Relaxed structures: Fm-3m KI(100) on Pmc21 ScAlN2(110) [wurtzite (10-10)]

4 cells of KI(100) on 3 of ScAlN2(110), with [011] along [001]; the film is strained by +2.6% and −0.5% in the plane and +0.0% along its normal. The learned potential PET-MAD placed the film on the substrate, for up to three pairs of terminations. DFT then relaxed up to 6 Å on each side of the interface, with the rest of the substrate held and the rest of the film rigid, and the same atoms of each slab alone.

The interface (42 Al, 24 I, 24 K, 84 N and 42 Sc atoms), relaxed in r2SCAN+rVV10:
216
Lattice="4.9339 0 0 0 20.3531 0 0 0 51.84" pbc="T T F"
Sc 2.516 4.677 6.599
Sc 2.516 11.462 6.599
Sc 2.516 18.246 6.599
N 4.404 1.122 6.716
N 4.404 7.907 6.716
N 4.404 14.691 6.716
N 4.497 4.73 6.758
N 4.497 11.514 6.758
N 4.497 18.299 6.758
Al 2.668 1.223 7.081
Al 2.668 8.007 7.081
Al 2.668 14.791 7.081
N 1.935 6.409 7.532
N 1.935 13.193 7.532
N 1.935 19.978 7.532
Sc 4.923 2.88 7.589
Al 0.035 6.357 7.565
Sc 4.923 9.665 7.589
Al 0.035 13.141 7.565
Sc 4.923 16.449 7.589
Al 0.035 19.926 7.565
N 2.164 2.896 7.694
N 2.164 9.681 7.694
N 2.164 16.465 7.694
N 4.607 6.376 9.528
N 4.607 13.16 9.528
N 4.607 19.945 9.528
N 4.436 2.753 9.617
Al 2.566 2.873 9.611
Sc 2.455 6.294 9.559
N 4.436 9.538 9.617
Al 2.566 9.657 9.611
Sc 2.455 13.078 9.559
N 4.436 16.322 9.617
Al 2.566 16.442 9.611
Sc 2.455 19.862 9.559
N 1.969 1.298 10.422
N 1.969 8.082 10.422
N 1.969 14.866 10.422
Al 0.078 1.21 10.492
Sc 4.924 4.517 10.534
Al 0.078 7.995 10.492
Sc 4.924 11.301 10.534
Al 0.078 14.779 10.492
Sc 4.924 18.085 10.534
N 2.157 4.477 10.579
N 2.157 11.261 10.579
N 2.157 18.046 10.579
Sc 2.464 1.184 12.419
N 4.626 1.225 12.396
Sc 2.464 7.968 12.419
N 4.626 8.01 12.396
Sc 2.464 14.752 12.419
N 4.626 14.794 12.396
N 4.437 4.391 12.523
Al 2.559 4.495 12.465
N 4.437 11.176 12.523
Al 2.559 11.279 12.465
N 4.437 17.96 12.523
Al 2.559 18.064 12.465
N 1.97 2.951 13.332
N 1.97 9.735 13.332
N 1.97 16.519 13.332
Al 0.092 2.847 13.39
Sc 4.931 6.158 13.435
Al 0.092 9.631 13.39
Sc 4.931 12.943 13.435
Al 0.092 16.416 13.39
Sc 4.931 19.727 13.435
N 2.159 6.117 13.459
N 2.159 12.901 13.459
N 2.159 19.685 13.459
Sc 2.464 2.81 15.316
N 4.626 2.852 15.292
Sc 2.464 9.594 15.316
N 4.626 9.636 15.292
Sc 2.464 16.379 15.316
N 4.626 16.42 15.292
N 4.437 6.018 15.419
Al 2.559 6.121 15.361
N 4.437 12.802 15.419
Al 2.559 12.906 15.361
N 4.437 19.587 15.419
Al 2.559 19.69 15.361
N 1.97 4.577 16.228
N 1.97 11.361 16.228
N 1.97 18.146 16.228
Sc 4.931 1 16.332
Al 0.092 4.473 16.286
Sc 4.931 7.785 16.332
Al 0.092 11.258 16.286
Sc 4.931 14.569 16.332
Al 0.092 18.042 16.286
N 2.159 0.959 16.355
N 2.159 7.743 16.355
N 2.159 14.527 16.355
Sc 2.464 4.436 18.212
N 4.626 4.478 18.189
Sc 2.464 11.221 18.212
N 4.626 11.263 18.189
Sc 2.464 18.005 18.212
N 4.626 18.047 18.189
N 4.437 0.86 18.316
Al 2.559 0.963 18.257
N 4.437 7.644 18.316
Al 2.559 7.748 18.257
N 4.437 14.429 18.316
Al 2.559 14.532 18.257
N 1.97 6.203 19.125
N 1.97 12.988 19.125
N 1.97 19.772 19.125
Sc 4.931 2.627 19.228
Al 0.092 6.1 19.183
Sc 4.931 9.411 19.228
Al 0.092 12.884 19.183
Sc 4.931 16.195 19.228
Al 0.092 19.669 19.183
N 2.159 2.585 19.251
N 2.159 9.37 19.251
N 2.159 16.154 19.251
Sc 2.451 6.082 21.123
N 4.617 6.124 21.071
Sc 2.456 12.845 21.118
N 4.621 12.879 21.07
Al 2.553 16.157 21.149
Sc 2.449 19.643 21.114
N 4.615 19.684 21.07
N 4.439 2.519 21.22
Al 2.549 2.611 21.157
N 4.445 9.294 21.226
Al 2.554 9.375 21.157
N 4.444 16.079 21.216
Al 0.097 0.944 22.029
N 1.967 1.06 22.008
N 1.974 7.836 22.036
Al 0.104 14.494 22.012
N 1.976 14.616 22.02
N 2.133 4.221 22.142
Sc 4.919 4.314 22.093
Al 0.099 7.728 22.067
N 2.145 10.989 22.118
Sc 4.924 11.064 22.137
N 2.135 17.773 22.106
Sc 4.919 17.867 22.094
N 4.62 0.929 23.944
N 4.615 14.485 23.9
Sc 2.461 0.916 24.015
N 4.624 7.694 23.979
Al 2.513 11 24.049
Sc 2.46 14.479 24.043
Al 2.507 17.799 24.041
Al 2.51 4.24 24.108
N 4.407 4.186 24.101
Sc 2.449 7.716 24.066
N 4.397 17.73 24.118
N 4.407 10.954 24.167
Al 0.193 16.13 24.549
Al 0.2 2.593 24.57
Al 0.175 9.351 24.72
N 2.037 19.427 24.827
N 2.032 12.631 24.861
N 1.93 16.259 24.94
N 1.944 2.666 24.962
N 2.043 5.863 24.956
N 1.953 9.481 24.953
Sc 0.038 12.753 25.032
Sc 0.053 19.49 25.04
Sc 0.029 5.895 25.086
K 2.242 11.287 27.405
K 2.253 16.882 27.528
K 2.207 1.803 27.59
I 4.647 8.897 27.706
I 4.636 14.014 27.73
I 4.662 4.283 27.8
K 2.222 6.599 27.794
I 4.652 19.557 27.949
I 2.248 11.638 31.129
I 2.248 1.537 31.193
K 4.713 9.137 31.226
K 4.721 14.175 31.203
I 2.254 16.759 31.153
K 4.712 4.071 31.265
I 2.243 6.604 31.266
K 4.723 19.322 31.317
K 2.261 1.499 34.715
I 4.728 4.043 34.715
K 2.261 6.587 34.715
I 4.728 9.131 34.715
K 2.261 11.675 34.715
I 4.728 14.219 34.715
K 2.261 16.763 34.715
I 4.728 19.308 34.715
I 2.261 1.499 38.222
K 4.728 4.043 38.222
I 2.261 6.587 38.222
K 4.728 9.131 38.222
I 2.261 11.675 38.222
K 4.728 14.219 38.222
I 2.261 16.763 38.222
K 4.728 19.308 38.222
K 2.271 1.508 41.732
I 4.733 4.051 41.707
K 2.271 6.596 41.732
I 4.733 9.14 41.707
K 2.271 11.684 41.732
I 4.733 14.228 41.707
K 2.271 16.773 41.732
I 4.733 19.316 41.707
I 2.264 1.509 45.235
K 4.734 4.051 45.173
I 2.264 6.597 45.235
K 4.734 9.14 45.173
I 2.264 11.685 45.235
K 4.734 14.228 45.173
I 2.264 16.774 45.235
K 4.734 19.316 45.173

The strained slab of Fm-3m KI(100) alone (24 I and 24 K atoms), relaxed in r2SCAN+rVV10:
48
Lattice="4.9339 0 0 0 20.3531 0 0 0 30.72" pbc="T T F"
I 4.747 4.05 6.593
I 4.747 9.139 6.593
I 4.747 14.227 6.593
I 4.747 19.315 6.593
K 2.282 1.504 6.656
K 2.282 6.592 6.656
K 2.282 11.68 6.656
K 2.282 16.769 6.656
I 2.278 1.502 10.121
K 4.747 4.044 10.097
I 2.278 6.59 10.121
K 4.747 9.132 10.097
I 2.278 11.678 10.121
K 4.747 14.221 10.097
I 2.278 16.766 10.121
K 4.747 19.309 10.097
K 2.277 1.495 13.606
I 4.744 4.039 13.606
K 2.277 6.583 13.606
I 4.744 9.127 13.606
K 2.277 11.671 13.606
I 4.744 14.216 13.606
K 2.277 16.76 13.606
I 4.744 19.304 13.606
I 2.277 1.495 17.113
K 4.744 4.039 17.113
I 2.277 6.583 17.113
K 4.744 9.127 17.113
I 2.277 11.671 17.113
K 4.744 14.216 17.113
I 2.277 16.76 17.113
K 4.744 19.304 17.113
K 2.286 1.504 20.623
I 4.749 4.048 20.598
K 2.286 6.593 20.623
I 4.749 9.136 20.598
K 2.286 11.681 20.623
I 4.749 14.224 20.598
K 2.286 16.769 20.623
I 4.749 19.313 20.598
I 2.28 1.505 24.127
K 4.749 4.048 24.064
I 2.28 6.593 24.127
K 4.749 9.136 24.064
I 2.28 11.682 24.127
K 4.749 14.224 24.064
I 2.28 16.77 24.127
K 4.749 19.312 24.064
